Relaxed structures: amorphous Ge23Ag10Te37S30

A learned potential made each cell by melting and quenching, and DFT then relaxed it at 0 K.

A cell of the glass, with its volume free (10 Ag, 23 Ge, 30 S and 37 Te atoms), relaxed in r2SCAN+rVV10:
100
Lattice="14.2663 0 0 0 14.2663 0 0 0 14.2663" pbc="T T T"
Te 6.204 3.173 0.038
S 4.276 10.305 0.086
S 10.256 2.172 0.203
Ge 8.141 1.481 0.487
S 10.45 6.59 0.608
S 12.74 9.241 0.73
S 3.184 14.043 0.814
Ge 6.055 7.134 0.916
Te 1.603 7.769 1.019
S 0.427 11.88 0.954
S 13.008 3.933 1.345
S 9.008 11.194 1.493
Ge 7.332 12.645 1.661
Ge 2.843 1.791 1.796
Te 1.8 5.227 2.049
Ge 11.322 2.654 2.144
Ge 11.77 5.633 2.127
Te 6.758 4.961 2.191
Ge 4.848 10.212 2.218
S 7.922 0.386 2.436
S 6.518 8.734 2.467
S 5.618 12.158 2.998
Te 0.672 1.588 3.185
S 4.478 2.041 3.248
S 10.375 4.332 3.394
Ag 4.162 4.515 3.419
S 13.041 6.99 3.369
Te 11.806 0.468 3.496
Ge 9.473 10.403 3.521
S 9.476 8.151 3.689
Te 2.742 10.006 3.791
S 11.692 10.665 3.755
Te 1.724 13.192 3.775
Ge 11.593 8.479 4.279
Te 4.324 7.003 4.616
Te 9.983 1.264 5.418
Te 6.898 6.401 5.435
Ag 3.432 2.701 5.482
Te 8.029 11.348 5.509
Ag 11.45 3.835 5.746
Te 0.013 12.373 5.686
Te 4.132 11.315 5.905
S 12.177 8.15 6.377
Te 14.203 3.691 6.569
Ag 5.811 4.227 6.631
S 3.319 0.478 6.692
Ag 6.949 8.976 6.71
Te 6.792 1.721 6.876
Ge 3.299 6.629 6.994
Te 10.349 11.877 6.969
S 1.17 7.312 7.165
S 3.394 4.437 7.34
Ge 11.712 0.385 7.38
Te 2.181 10.948 7.681
Ge 10.948 9.444 7.777
Ag 1.312 13.717 7.799
Te 9.859 4.612 7.856
Ge 4.759 0.825 8.327
Ge 0.34 5.614 8.408
Te 4.732 8.309 8.461
Te 12.616 2.672 8.608
Te 8.862 8.165 8.612
Ge 8.521 2.622 8.698
S 12.53 6.352 8.888
Te 13.182 12.037 9.068
Ag 8.397 12.64 9.087
Te 10.016 0.597 9.536
S 12.357 9.767 9.485
Te 5.673 12.944 9.5
Te 6.116 6.058 9.608
Te 0.415 1.008 9.836
Te 3.623 2.701 9.87
Ge 8.417 10.287 10.154
Te 1.409 5.176 10.706
Te 7.482 3.321 10.949
Ge 12.047 5.832 11.003
Ag 6.496 0.7 11.23
S 6.423 9.816 11.171
Ag 12.861 13.702 11.213
S 9.983 6.549 11.369
S 11.789 3.756 11.732
Ge 6.09 7.652 11.659
Te 2.304 12.551 11.7
Te 0.965 9.988 11.854
S 3.901 7.471 12.145
Te 3.793 1.202 12.217
Ag 0.197 3.171 12.297
S 13.374 6.976 12.406
Te 9.99 9.788 12.49
Ge 9.656 4.547 12.624
Te 11.412 12.237 13.027
S 8.117 14.077 13.159
S 7.405 7.052 13.379
Ge 11.674 7.951 13.502
Te 13.515 0.784 13.578
Ge 13.569 10.799 13.638
S 6.573 12.889 13.828
Ge 1.312 13.482 13.925
Te 2.594 3.529 14.008
Ge 3.937 8.055 14.261

A cell of the glass, with its volume free (10 Ag, 23 Ge, 30 S and 37 Te atoms), relaxed in r2SCAN+rVV10:
100
Lattice="14.3305 0 0 0 14.3305 0 0 0 14.3305" pbc="T T T"
S 0.622 6.329 0.123
S 5.589 8.571 0.062
S 11.489 6.117 0.193
Te 9.928 0.889 0.326
Te 12.623 11.922 0.275
S 9.163 9.224 0.382
S 2.624 11.243 0.401
Ge 0.355 1.614 0.453
Ag 5.896 4.467 0.509
S 6.46 11.687 0.567
Ge 2.274 4.969 0.706
S 8.362 4.847 1.118
S 13.271 3.209 1.225
Te 12.949 9.328 1.306
Ge 7.158 9.67 1.317
Te 5.834 0.306 1.696
Ge 4.683 7.117 1.851
S 2.439 8.298 1.942
Te 4.795 2.737 2.422
Ge 10.434 9.384 2.377
Te 9.195 13.089 2.511
Te 0.988 0.198 2.551
Ge 2.474 10.565 2.556
Ge 11.952 12.437 2.914
S 2.546 4.963 2.954
Ag 8.878 3.551 3.202
S 6.834 8.904 3.287
Te 10.01 7.027 3.49
S 13.755 6.72 3.621
Te 12.805 0.568 3.731
Ge 1.677 6.946 3.659
Te 0.085 10.758 3.741
Te 4.439 11.642 3.854
Te 9.441 0.951 4.199
Te 6.335 4.246 4.245
Ag 10.203 10.984 4.368
Te 10.786 4.468 5.188
Ge 13.38 5.225 5.304
Ge 3.311 13.777 5.288
Ag 4.252 9.39 5.356
Te 0.617 3.184 5.535
S 2.516 7.585 5.519
Ag 7.225 9.802 5.644
S 7.221 12.407 5.731
Te 9.8 8.519 5.82
Te 1.223 12.158 6.074
Te 6.596 2.478 6.339
Te 12.694 9.282 6.337
Ge 9.1 13.648 6.278
S 10.811 12.325 6.378
Ag 13.156 13.751 6.375
Te 3.926 2.736 7.137
Te 11.295 2.51 7.238
Te 4.644 6.052 7.301
S 13.448 5.861 7.44
S 4.128 13.183 7.538
Te 5.616 8.693 7.66
Ge 6.354 13.01 7.718
Ag 3.441 10.713 7.825
Ge 13.858 3.643 7.932
Te 9.533 6.292 8.116
Te 8.123 0.415 8.483
Te 1.736 8.709 8.71
Ag 0.044 12.658 8.704
Te 13.5 9.869 8.87
S 9.937 10.174 8.905
Te 12.226 14.327 9.094
S 6.324 11.359 9.221
Te 10.023 3.733 9.436
Te 6.288 5.311 9.404
Ge 4.22 1.587 9.627
S 1.86 1.423 9.795
Ge 9.579 8.197 9.977
Ag 13.528 2.17 10.121
Ge 8.255 10.864 10.23
Te 1.805 5.103 10.558
S 1.577 12.219 10.671
Ge 4.019 12.703 10.912
Te 4.377 4.043 11.008
S 7.744 8.88 11.129
Te 2.23 7.731 11.231
Te 12.949 4.651 11.45
S 11.264 8.166 11.472
Ge 1.564 14.282 11.488
Te 9.18 12.857 11.728
S 4.595 10.577 11.84
S 8.808 5.618 11.966
S 6.959 13.75 12.193
Ge 10.961 6.149 12.348
Te 13.575 0.58 12.587
S 3.375 14.155 12.766
S 10.414 2.638 12.937
S 6.848 2.792 12.954
Ge 8.741 3.953 13.495
Ag 10.025 11.401 13.846
Ge 7.382 0.828 13.946
Te 2.594 2.654 13.971
Ge 4.651 10.665 13.999
Ge 13.311 4.876 14.055
S 4.045 5.991 14.142

A cell of the glass, with its volume free (10 Ag, 23 Ge, 30 S and 37 Te atoms), relaxed in r2SCAN+rVV10:
100
Lattice="14.1785 0 0 0 14.1785 0 0 0 14.1785" pbc="T T T"
Ge 9.9 4.105 0.137
Te 4.397 9.382 0.062
S 10.732 10.896 0.262
Te 3.427 11.951 0.252
S 10.756 6.137 0.393
S 1.32 7.155 0.586
Ag 8.263 11.817 0.671
Te 6.815 6.739 0.757
Ge 11.996 12.494 1.132
S 13.734 4.029 1.205
Te 6.768 0.106 1.451
Te 6.447 4.152 1.688
Ge 0.866 13.568 1.773
S 10.768 0.058 1.92
Ge 1.157 5.433 1.907
Ag 0.121 8.897 1.971
S 3.071 4.288 2.289
Te 9 3.346 2.459
S 13.596 11.779 2.454
Te 4.366 0.976 2.717
Te 10.654 6.186 2.893
Te 11.762 8.776 2.868
S 2.245 9.958 3.033
Te 3.129 12.439 3.084
Te 12.589 3.418 3.204
Te 7.225 10.516 3.187
Ge 7.243 13.087 3.734
Te 13.732 0.786 3.807
S 4.303 7.262 3.91
S 0.853 6.044 4.071
Ge 3.014 5.433 4.222
Te 9.719 12.614 4.747
Ge 3.084 8.94 4.806
Te 1.898 1.883 4.937
Te 7.298 6.298 5.129
Te 5.674 0.149 5.431
Ag 12.641 9.393 5.409
S 10.696 2.044 5.821
Ge 8.244 10.532 5.817
S 1.479 12.322 5.947
Te 9.841 5.851 6.125
S 10.04 9.009 6.075
Te 3.946 4.16 6.21
Te 4.997 10.148 6.243
Te 0.99 8.396 6.313
Ge 10.513 14.173 6.757
S 7.282 3.026 6.942
Ge 9.445 3.454 7.062
Te 2.162 0.169 7.221
S 12.579 13.522 7.208
Ge 12.378 11.19 7.304
Te 6.024 6.959 7.478
Ge 1.566 10.649 7.491
Te 6.795 12.994 7.72
Ag 1.973 4.514 8.008
Te 13.487 3.494 8.132
Ge 9.733 8.842 8.344
Ge 3.726 10.441 8.573
S 11.512 7.298 8.74
Ge 5.059 1.876 8.915
Te 6.649 4.471 8.883
S 14.051 10.834 8.944
S 10.662 10.888 8.887
Te 8.994 14.17 8.888
S 2.874 2.432 9.458
Te 10.141 3.429 9.618
Ag 7.586 8.129 9.587
Ge 14.012 1.195 9.695
Ag 13.631 8.41 9.651
S 3.796 8.631 9.76
Te 3.504 12.732 9.852
Te 1.48 6.543 9.983
Ge 10.671 5.933 10.34
Ge 13.968 4.634 10.427
S 11.861 0.621 10.537
Te 7.017 10.663 10.706
S 6.018 6.455 10.948
S 5.771 1.688 11.104
Ag 8.257 1.836 11.059
Ag 1.255 11.936 11.167
Ge 12.969 12.97 11.335
S 9.332 7.286 11.592
Ge 2.647 2.581 11.696
S 0.353 2.821 11.753
S 12.313 5.435 11.768
Ag 2.671 9.344 11.836
Te 10.894 11.071 11.833
Ge 4.94 13.895 12.085
Te 12.685 8.905 12.236
Ge 7.559 6.085 12.478
S 2.772 0.539 12.593
Ag 2.185 6.373 12.607
S 8.292 3.968 12.723
Te 8.888 13.756 12.651
Te 3.928 4.316 12.996
Te 7.023 9.838 13.294
Te 0.599 10.375 13.333
S 11.449 2.749 13.448
S 12.834 13.82 13.622
Ge 10.776 0.702 13.919

A cell of the glass, with its volume free (10 Ag, 23 Ge, 30 S and 37 Te atoms), relaxed in r2SCAN+rVV10:
100
Lattice="14.1979 0 0 0 14.1979 0 0 0 14.1979" pbc="T T T"
Ge 12.788 0.62 0.117
Te 8.921 4.419 0.052
Ge 12.922 11.38 0.438
Te 4.889 6.264 0.471
S 7.084 12.068 0.671
Te 7.895 8.542 0.794
S 0.974 7.53 0.861
Ge 6.259 14.099 0.971
Ge 9.661 1.894 1.494
S 11.985 9.639 1.564
Te 1.57 1.727 1.673
S 7.254 1.667 1.84
Te 13.804 3.926 1.91
Ag 7.541 5.828 1.887
Te 3.981 3.106 2.136
Ag 8.756 10.971 2.15
Ge 13.574 8.235 2.252
Te 0.22 12.372 2.32
Te 11.867 6.208 2.428
S 4.532 13.54 2.385
Te 3.494 9.955 2.583
Ge 4.146 7.403 2.705
Ag 5.969 11.278 2.94
Te 9.933 13.316 2.965
S 10.025 2.883 3.61
Ge 4.404 1.096 3.801
Ge 8.496 4.478 3.826
S 2.438 6.277 3.786
Ge 12.363 12.93 3.859
Te 6.343 7.103 3.988
Te 9.629 9.211 4.064
S 0.04 9.065 4.238
S 13.078 0.611 4.922
S 2.463 1.014 4.94
Ge 1.812 7.959 5.146
Te 7.217 10.097 5.146
Te 0.265 4.375 5.168
Ag 8.486 13.596 5.289
Te 6.533 3.824 5.505
Ag 12.352 6.142 5.499
Te 9.543 6.313 5.513
S 3.473 9.344 5.485
Te 2.226 12.882 5.598
Te 6.184 1.042 5.753
S 12.013 11.764 5.773
Ge 3.207 4.076 5.923
Te 4.851 12.373 6.448
Ge 12.023 13.822 6.632
S 11.98 8.476 6.707
S 10.079 0.769 6.823
Te 12.491 3.293 6.797
Ag 4.927 8.057 7.001
S 1.177 7.227 7.184
Te 8.195 11.634 7.299
S 4.121 5.611 7.419
S 0.616 10.88 7.533
Ge 13.968 8.864 7.723
Ge 9.666 4.573 7.774
S 7.213 7.724 7.954
S 3.148 2.777 8.051
Ge 11.352 7.915 8.808
S 12.491 13.79 8.818
Te 1.197 1.531 8.887
Ag 5.976 11.77 9.03
Ge 10.348 0.366 9.051
Te 7.17 5.239 9.108
Te 2.546 10.085 9.054
Te 13.757 3.686 9.217
S 10.98 5.806 9.234
Ge 2.947 4.779 9.261
S 9.993 9.416 9.686
Te 4.187 14.011 9.735
S 13.331 8.301 9.783
Ge 7.984 8.435 9.917
Te 10.254 2.766 10.04
S 9.033 13.105 9.975
Ag 6.906 0.054 10.342
Te 4.332 8.051 10.734
Te 7.508 2.818 10.776
Te 2.248 12.102 10.846
S 8.068 6.477 11.047
Te 6.874 10.323 11.27
Te 4.642 3.744 11.528
Te 1.907 7.101 11.578
Ge 3.971 1.277 12.018
S 1.056 3.535 12.428
Te 13.831 10.415 12.422
S 12.529 5.765 12.631
S 0.282 14.144 12.736
S 11.822 2.262 12.947
S 5.565 14.184 12.985
Te 9.863 8.428 13.095
Ge 1.755 1.49 13.204
Ag 5.689 8.51 13.175
Ag 2.804 5.124 13.34
Ge 1.525 8.959 13.396
Ge 13.258 3.836 13.519
Te 11.137 12.842 13.478
Te 3.626 10.41 14.009
Ge 10.847 6.194 14.084

A cell of the glass, with its volume free (10 Ag, 23 Ge, 30 S and 37 Te atoms), relaxed in r2SCAN+rVV10:
100
Lattice="14.2283 0 0 0 14.2283 0 0 0 14.2283" pbc="T T T"
Te 7.276 0.728 0.003
S 4.806 8.953 0.103
Ge 8.717 9.817 0.285
Ag 9.674 13.556 0.333
S 11.781 2.019 0.368
S 0.042 10.267 0.424
S 10.482 11.186 0.544
Ge 12.455 5.867 0.605
Te 2.301 2.373 0.715
Ge 0.882 12.339 0.669
Ag 8.756 7.383 1.235
S 13.583 13.767 1.387
Ge 11.857 3.8 1.731
Te 2.413 6.311 2.133
Te 3.101 12.185 2.07
Te 4.759 4.803 2.199
Ag 3.753 0.627 2.272
Te 7.055 10.762 2.349
S 13.371 6.921 2.428
Te 6.425 1.583 2.552
S 13.777 3.222 2.764
Te 10.646 9.027 2.775
Ge 5.117 8.856 2.928
Ag 6.078 13.172 2.907
Te 9.848 13.718 3.209
Te 9.839 3.99 3.347
Ge 0.349 5.221 3.364
Te 6.992 6.759 3.358
Te 12.46 12.702 3.542
Te 1.638 9.032 3.851
Ge 8.969 10.642 4.313
Te 1.469 11.811 4.351
Ge 10.228 1.736 4.572
Te 2.385 1.595 4.812
Te 11.595 7.477 4.818
S 5.125 9.822 5.189
S 12.332 1.711 5.422
S 0.109 5.396 5.543
Te 7.851 8.491 5.641
Te 5.245 13.149 5.613
Te 5.001 1.769 5.671
Ge 3.264 8.761 5.924
S 8.475 1.589 5.978
Te 3.754 6.236 6.27
Te 11.361 11.992 6.32
S 6.771 4.67 6.397
Ge 1.652 3.913 6.562
S 10.074 8.112 6.599
Te 13.744 10.542 6.811
Ag 3.08 12.038 6.877
Te 7.594 12.483 7.006
Ge 12.233 0.191 7.058
Ge 8.44 3.502 7.22
S 10.557 4.237 7.306
S 2.404 9.771 7.678
Ge 6.008 6.417 7.796
S 14.107 3.359 8.105
Te 0.249 13.712 8.311
S 10.735 0.681 8.625
Te 6.636 10.494 8.679
S 3.17 2.266 8.826
Ge 10.493 2.919 9.137
Te 12.632 7.164 9.068
Ge 12.977 9.76 9.242
Ge 0.977 1.846 9.255
S 8.232 2.921 9.371
S 3.237 12.846 9.397
Te 8.9 6.994 9.56
S 6.248 0.057 9.807
Te 0.999 6.626 9.821
S 11.225 10.916 9.939
Ge 4.096 0.613 9.966
Ge 5.334 12.217 10.124
Te 5.522 4.686 10.271
Ag 12.438 13.217 10.255
Ag 9.376 9.389 10.722
S 5.419 8.392 10.76
Te 0.646 10.381 10.91
Te 11.865 3.906 11.136
Ge 6.966 6.728 11.189
Ag 10.93 6.673 11.443
S 0.501 2.039 11.451
Te 10.322 0.008 11.949
Te 3.483 5.064 12.117
S 4.101 0.946 12.162
S 4.705 11.646 12.183
Te 0.698 7.594 12.338
Ge 5.756 9.708 12.543
S 7.918 10.496 12.489
Ge 1.976 1.016 12.793
Ge 10.461 2.45 12.825
Te 12.688 10.629 12.808
S 1.271 13.103 12.796
Ag 12.662 13.471 13.146
Te 0.088 4.959 13.317
S 7.484 6.399 13.296
Te 8.035 3.291 13.363
Ge 4.657 3.343 13.908
S 10.932 7.099 13.904
Ag 5.035 6.43 14.047

A cell of the glass, with its volume free (10 Ag, 23 Ge, 30 S and 37 Te atoms), relaxed in r2SCAN+rVV10:
100
Lattice="14.1413 0 0 0 14.1413 0 0 0 14.1413" pbc="T T T"
S 3.346 9.293 0.421
Te 1.961 3.064 0.474
Ge 5.201 5.989 0.749
Ge 4.437 2.103 0.936
Te 0.257 11.571 0.908
Te 10.486 4.666 1.093
Ge 5.071 10.606 1.228
S 0.114 14.037 1.163
S 6.501 7.805 1.33
Ag 8.822 6.808 1.428
Te 6.365 3.853 1.568
Ag 11.69 11.398 1.565
Te 3.476 12.829 1.709
S 3.199 5.962 1.801
Te 10.65 8.905 1.976
Te 11.045 13.988 1.992
Te 5.91 0.24 2.131
Ge 0.092 5.591 2.188
Ge 2.618 8.174 2.17
Te 8.716 12.612 2.282
Te 0.056 8.392 2.36
S 12.128 4.969 2.899
Ge 6.304 8.091 3.583
Ag 13.897 11.569 3.602
S 7.205 10.146 3.824
Ag 3.969 5.305 4.099
S 7.632 6.402 4.193
Te 13.923 1.613 4.277
Te 8.834 2.639 4.332
Te 2.656 12.12 4.266
Te 3.879 8.455 4.467
Ge 1.812 3.572 4.607
S 3.469 1.882 4.725
Te 10.916 9.051 4.661
Ge 8.47 12.909 4.892
Ge 1.924 0.348 5.066
Te 5.954 13.508 5.448
Ge 10.184 4.939 5.459
S 12.636 12.411 5.537
Te 10.169 0.651 5.719
Te 8.597 10.3 5.829
Te 13.922 7.018 5.925
Ag 6.604 2.123 6
S 5.153 4.43 6.044
Ge 6.861 5.834 6.253
S 11.843 3.654 6.684
Ge 13.242 0.469 6.784
S 1.095 10.301 6.887
S 1.502 3.723 7.006
S 6.243 7.866 6.973
Ge 13.682 4.803 7.231
S 1.427 14.048 7.209
S 8.611 4.975 7.301
Ge 13.222 11.176 7.26
Ag 3.35 5.379 7.627
Te 5.643 11.841 7.711
S 11.754 9.563 7.819
Ge 0.982 8.257 7.854
S 3.183 7.885 7.989
Ag 8.918 0.21 8.174
Ag 2.966 12.228 8.235
Te 6.875 2.16 8.835
S 9.172 11.852 8.844
Te 4.183 1.102 9.026
S 8.75 8.255 9.033
S 13.002 12.392 9.143
Te 10.991 6.199 9.249
Ge 6.595 7.591 9.193
Ge 11.151 11.1 9.401
S 5.864 5.549 9.54
Te 13.628 2.077 9.564
Ag 6.499 13.601 9.623
Te 10.828 1.765 9.688
Ag 9.289 4.042 9.847
Te 13.527 5.073 9.944
Ge 3.463 8.853 10.134
Te 2.688 3.142 10.167
Te 0.064 8.135 10.333
S 5.661 9.251 10.321
Te 2.223 11.012 10.579
Ge 9.915 7.889 10.938
Te 8.557 13.255 11.425
Ge 5.763 4.395 11.627
Te 2.344 7.035 11.636
Te 11.252 9.964 11.788
S 1.44 14.111 11.97
Ge 11.064 1.242 12.255
Te 8.468 4.564 12.399
S 12.041 13.344 12.387
Ge 2.646 1.819 12.459
S 8.584 7.147 12.537
S 5.042 6.402 12.718
S 4.748 1.29 12.931
Te 5.257 11.518 12.876
Te 7.963 11.044 12.958
Ge 13.764 0.387 13.211
Te 8.653 1.417 13.248
S 12.751 2.4 13.208
Te 11.873 6.378 13.526
S 14.011 5.457 13.996
